Relaxed structures: Pm-3m K3OI(100) on Fm-3m HfO2(110)

2 cells of K3OI(100) on 3 of HfO2(110), with [010] along [001]; the film is strained by +1.6% and −4.2% in the plane and +0.8% along its normal. The learned potential PET-MAD placed the film on the substrate, for up to three pairs of terminations. DFT then relaxed up to 6 Å on each side of the interface, with the rest of the substrate held and the rest of the film rigid, and the same atoms of each slab alone.

The interface (33 Hf, 8 I, 24 K and 74 O atoms), relaxed in r2SCAN+rVV10:
139
Lattice="0 5.0379 0 -10.6871 0 0 0 0 51.84" pbc="T T F"
O -8.905 1.212 6.642
O -5.343 1.212 6.642
O -1.781 1.212 6.642
O -8.905 3.824 6.639
O -5.343 3.824 6.639
O -1.781 3.824 6.639
Hf -7.124 5.034 6.897
Hf -3.561 5.034 6.897
Hf 0.001 5.034 6.897
Hf -8.904 2.517 8.294
Hf -5.342 2.517 8.294
Hf -1.779 2.517 8.294
O -10.686 1.262 8.467
O -7.124 1.262 8.467
O -3.561 1.262 8.467
O -10.685 3.763 8.466
O -7.123 3.763 8.466
O -3.56 3.763 8.466
O -8.905 1.262 10.247
O -5.343 1.262 10.247
O -1.78 1.262 10.247
O -8.905 3.783 10.246
O -5.343 3.783 10.246
O -1.781 3.783 10.246
Hf -7.126 0 10.318
Hf -3.563 0 10.318
Hf -0.001 0 10.318
O -7.125 1.26 12.032
O -3.562 1.26 12.032
O 0 1.26 12.032
Hf -8.906 2.519 12.032
Hf -5.343 2.519 12.032
Hf -1.781 2.519 12.032
O -7.125 3.779 12.032
O -3.562 3.779 12.032
O 0 3.779 12.032
Hf -7.125 0 13.813
Hf -3.562 0 13.813
Hf 0 0 13.813
O -8.906 1.26 13.813
O -5.343 1.26 13.813
O -1.781 1.26 13.813
O -8.906 3.779 13.813
O -5.343 3.779 13.813
O -1.781 3.779 13.813
O -7.125 1.26 15.594
O -3.562 1.26 15.594
O 0 1.26 15.594
Hf -8.906 2.519 15.594
Hf -5.343 2.519 15.594
Hf -1.781 2.519 15.594
O -7.125 3.779 15.594
O -3.562 3.779 15.594
O 0 3.779 15.594
Hf -7.125 0 17.376
Hf -3.562 0 17.376
Hf 0 0 17.376
O -8.906 1.26 17.376
O -5.343 1.26 17.376
O -1.781 1.26 17.376
O -8.906 3.779 17.376
O -5.343 3.779 17.376
O -1.781 3.779 17.376
O -7.125 1.26 19.157
O -3.562 1.26 19.157
O 0 1.26 19.157
Hf -8.906 2.519 19.157
Hf -5.343 2.519 19.157
Hf -1.781 2.519 19.157
O -7.125 3.779 19.157
O -3.562 3.779 19.157
O 0 3.779 19.157
O -5.311 3.989 20.831
Hf -0.063 0.107 20.872
O -8.925 1.441 20.898
O -1.728 4.003 20.877
Hf -7.083 5.033 20.85
O -5.306 1.434 20.977
Hf -3.512 5.01 20.96
O -1.805 1.485 21.091
O -9.053 3.942 21.153
O -7.043 3.573 22.518
O -7.165 1.135 22.582
O -3.541 3.49 22.7
O -10.565 0.952 22.789
Hf -8.968 2.421 22.786
O -3.621 0.95 22.927
Hf -5.281 2.342 22.886
Hf -1.852 2.152 23.24
O -0.146 3.347 23.377
Hf -7.083 4.875 24.055
O -8.712 1.135 24.557
O -5.531 1.094 24.591
O -5.495 3.632 24.579
O -8.623 3.653 24.56
Hf -3.668 4.707 24.618
Hf -10.328 4.917 24.628
O -1.651 0.589 24.66
O -2.541 3.057 24.977
K -4.387 2.291 26.585
O -10.105 4.845 26.646
K -9.354 2.334 26.659
O -4.046 4.872 26.669
K -6.535 4.784 26.916
K -1.726 4.31 27.148
I -6.911 2.231 29.416
K -4.136 4.744 29.449
K -9.692 4.751 29.364
I -1.575 2.109 29.658
K -9.604 2.186 32.061
K -4.26 2.186 32.061
O -9.587 4.704 32.06
K -6.914 4.698 32.059
O -4.243 4.704 32.06
K -1.57 4.698 32.059
I -6.92 2.182 34.709
I -1.576 2.182 34.709
K -9.589 4.703 34.709
K -4.245 4.703 34.709
K -9.604 2.186 37.359
K -4.26 2.186 37.359
O -9.587 4.704 37.358
K -6.914 4.698 37.358
O -4.243 4.704 37.358
K -1.57 4.698 37.358
I -6.92 2.182 40.008
I -1.576 2.182 40.008
K -9.589 4.703 40.007
K -4.245 4.703 40.007
K -9.586 2.188 42.623
K -4.243 2.188 42.623
K -6.913 4.697 42.624
K -1.57 4.697 42.624
O -9.587 4.707 42.679
O -4.244 4.707 42.679
I -6.922 2.183 45.161
I -1.579 2.183 45.161
K -9.589 4.703 45.224
K -4.245 4.703 45.224

The strained slab of Pm-3m K3OI(100) alone (8 I, 24 K and 8 O atoms), relaxed in r2SCAN+rVV10:
40
Lattice="0 5.0379 0 -10.6871 0 0 0 0 32" pbc="T T F"
K -9.59 2.181 6.638
K -4.246 2.181 6.638
O -9.584 4.7 6.983
K -6.911 4.697 6.952
O -4.24 4.7 6.983
K -1.567 4.697 6.952
I -6.914 2.179 9.508
I -1.57 2.179 9.508
K -9.583 4.698 9.555
K -4.24 4.698 9.555
K -9.601 2.18 12.19
K -4.257 2.18 12.19
O -9.584 4.699 12.188
K -6.911 4.693 12.188
O -4.24 4.699 12.188
K -1.567 4.693 12.188
I -6.917 2.177 14.838
I -1.573 2.177 14.838
K -9.586 4.698 14.838
K -4.242 4.698 14.838
K -9.601 2.18 17.488
K -4.257 2.18 17.488
O -9.584 4.699 17.487
K -6.911 4.693 17.486
O -4.24 4.699 17.487
K -1.567 4.693 17.486
I -6.917 2.177 20.136
I -1.573 2.177 20.136
K -9.586 4.698 20.136
K -4.242 4.698 20.136
K -9.583 2.183 22.751
K -4.24 2.183 22.751
O -9.584 4.702 22.807
K -6.91 4.692 22.752
O -4.241 4.702 22.807
K -1.567 4.692 22.752
I -6.919 2.178 25.289
I -1.576 2.178 25.289
K -9.586 4.698 25.352
K -4.242 4.698 25.352

The interface (33 Hf, 8 I, 24 K and 74 O atoms), relaxed in r2SCAN+rVV10:
139
Lattice="0 5.0379 0 -10.6871 0 0 0 0 53.76" pbc="T T F"
O -8.905 1.212 7.217
O -5.343 1.212 7.217
O -1.781 1.212 7.217
O -8.905 3.824 7.214
O -5.343 3.824 7.214
O -1.781 3.824 7.214
Hf -7.124 5.034 7.472
Hf -3.561 5.034 7.472
Hf 0.001 5.034 7.472
Hf -8.904 2.517 8.869
Hf -5.342 2.517 8.869
Hf -1.779 2.517 8.869
O -10.686 1.262 9.041
O -7.124 1.262 9.041
O -3.561 1.262 9.041
O -10.685 3.763 9.04
O -7.123 3.763 9.04
O -3.56 3.763 9.04
O -8.905 1.262 10.821
O -5.343 1.262 10.821
O -1.78 1.262 10.821
O -8.905 3.783 10.821
O -5.343 3.783 10.821
O -1.781 3.783 10.821
Hf -7.126 0 10.893
Hf -3.563 0 10.893
Hf -0.001 0 10.893
O -7.125 1.26 12.607
O -3.562 1.26 12.607
O 0 1.26 12.607
Hf -8.906 2.519 12.607
Hf -5.343 2.519 12.607
Hf -1.781 2.519 12.607
O -7.125 3.779 12.607
O -3.562 3.779 12.607
O 0 3.779 12.607
Hf -7.125 0 14.388
Hf -3.562 0 14.388
Hf 0 0 14.388
O -8.906 1.26 14.388
O -5.343 1.26 14.388
O -1.781 1.26 14.388
O -8.906 3.779 14.388
O -5.343 3.779 14.388
O -1.781 3.779 14.388
O -7.125 1.26 16.169
O -3.562 1.26 16.169
O 0 1.26 16.169
Hf -8.906 2.519 16.169
Hf -5.343 2.519 16.169
Hf -1.781 2.519 16.169
O -7.125 3.779 16.169
O -3.562 3.779 16.169
O 0 3.779 16.169
Hf -7.125 0 17.95
Hf -3.562 0 17.95
Hf 0 0 17.95
O -8.906 1.26 17.95
O -5.343 1.26 17.95
O -1.781 1.26 17.95
O -8.906 3.779 17.95
O -5.343 3.779 17.95
O -1.781 3.779 17.95
O -7.125 1.26 19.732
O -3.562 1.26 19.732
O 0 1.26 19.732
Hf -8.906 2.519 19.732
Hf -5.343 2.519 19.732
Hf -1.781 2.519 19.732
O -7.125 3.779 19.732
O -3.562 3.779 19.732
O 0 3.779 19.732
Hf -10.677 0.044 21.445
Hf -7.135 0.044 21.445
Hf -3.562 0.006 21.428
O -5.362 4.038 21.477
O -1.763 4.038 21.477
O -8.906 4.059 21.464
O -8.906 1.538 21.598
O -5.377 1.511 21.558
O -1.748 1.511 21.558
O -3.563 0.991 23.272
O -3.563 3.469 23.255
O -10.684 0.93 23.389
O -7.128 0.93 23.389
O -10.668 3.432 23.421
O -7.144 3.432 23.422
Hf -5.352 2.294 23.54
Hf -1.773 2.294 23.54
Hf -8.906 2.268 23.637
Hf -3.562 4.782 24.816
Hf -7.098 4.755 24.997
Hf -0.028 4.756 24.997
O -5.274 1.03 25.145
O -1.85 1.03 25.144
O -8.906 1.013 25.248
O -5.277 3.624 25.173
O -1.847 3.624 25.172
O -8.906 3.625 25.289
K -3.568 2.28 27.634
K -8.909 2.283 27.753
I -6.426 4.812 28.045
I -0.705 4.813 28.045
O -3.566 2.286 30.272
O -8.909 2.288 30.437
K -6.257 2.289 30.437
K -0.875 2.289 30.436
K -3.566 4.805 30.386
K -8.91 4.806 30.51
K -8.908 2.288 33.046
K -3.565 2.288 33.046
I -6.239 4.805 33.046
I -0.896 4.805 33.046
O -8.906 2.289 35.695
K -6.233 2.283 35.694
O -3.562 2.289 35.695
K -0.89 2.283 35.694
K -8.923 4.808 35.696
K -3.58 4.808 35.696
K -8.908 2.288 38.344
K -3.565 2.288 38.344
I -6.239 4.805 38.345
I -0.896 4.805 38.345
O -8.906 2.289 40.993
K -6.233 2.283 40.993
O -3.562 2.289 40.993
K -0.89 2.283 40.993
K -8.923 4.808 40.995
K -3.58 4.808 40.995
K -8.904 2.29 43.612
K -3.561 2.29 43.612
I -6.241 4.806 43.667
I -0.898 4.806 43.667
O -8.908 2.296 46.21
K -6.229 2.288 46.228
O -3.565 2.296 46.21
K -0.885 2.288 46.228
K -8.915 4.814 46.533
K -3.571 4.814 46.533

The strained slab of Pm-3m K3OI(100) alone (8 I, 24 K and 8 O atoms), relaxed in r2SCAN+rVV10:
40
Lattice="0 5.0379 0 -10.6871 0 0 0 0 32" pbc="T T F"
K -8.912 2.296 6.672
K -3.568 2.296 6.672
I -6.242 4.815 6.669
I -0.899 4.815 6.669
O -8.912 2.297 9.2
K -6.24 2.296 9.226
O -3.569 2.297 9.2
K -0.897 2.296 9.226
K -8.921 4.816 9.245
K -3.578 4.816 9.245
K -8.911 2.297 11.857
K -3.568 2.297 11.857
I -6.242 4.814 11.858
I -0.898 4.814 11.858
O -8.909 2.298 14.507
K -6.236 2.292 14.506
O -3.565 2.298 14.507
K -0.893 2.292 14.506
K -8.926 4.817 14.508
K -3.583 4.817 14.508
K -8.911 2.297 17.156
K -3.568 2.297 17.156
I -6.242 4.814 17.156
I -0.898 4.814 17.156
O -8.909 2.298 19.805
K -6.236 2.292 19.804
O -3.565 2.298 19.805
K -0.893 2.292 19.804
K -8.926 4.817 19.806
K -3.583 4.817 19.806
K -8.907 2.299 22.424
K -3.563 2.299 22.424
I -6.244 4.814 22.478
I -0.9 4.814 22.478
O -8.911 2.304 25.021
K -6.232 2.297 25.04
O -3.567 2.304 25.021
K -0.888 2.297 25.04
K -8.918 4.823 25.345
K -3.574 4.823 25.345
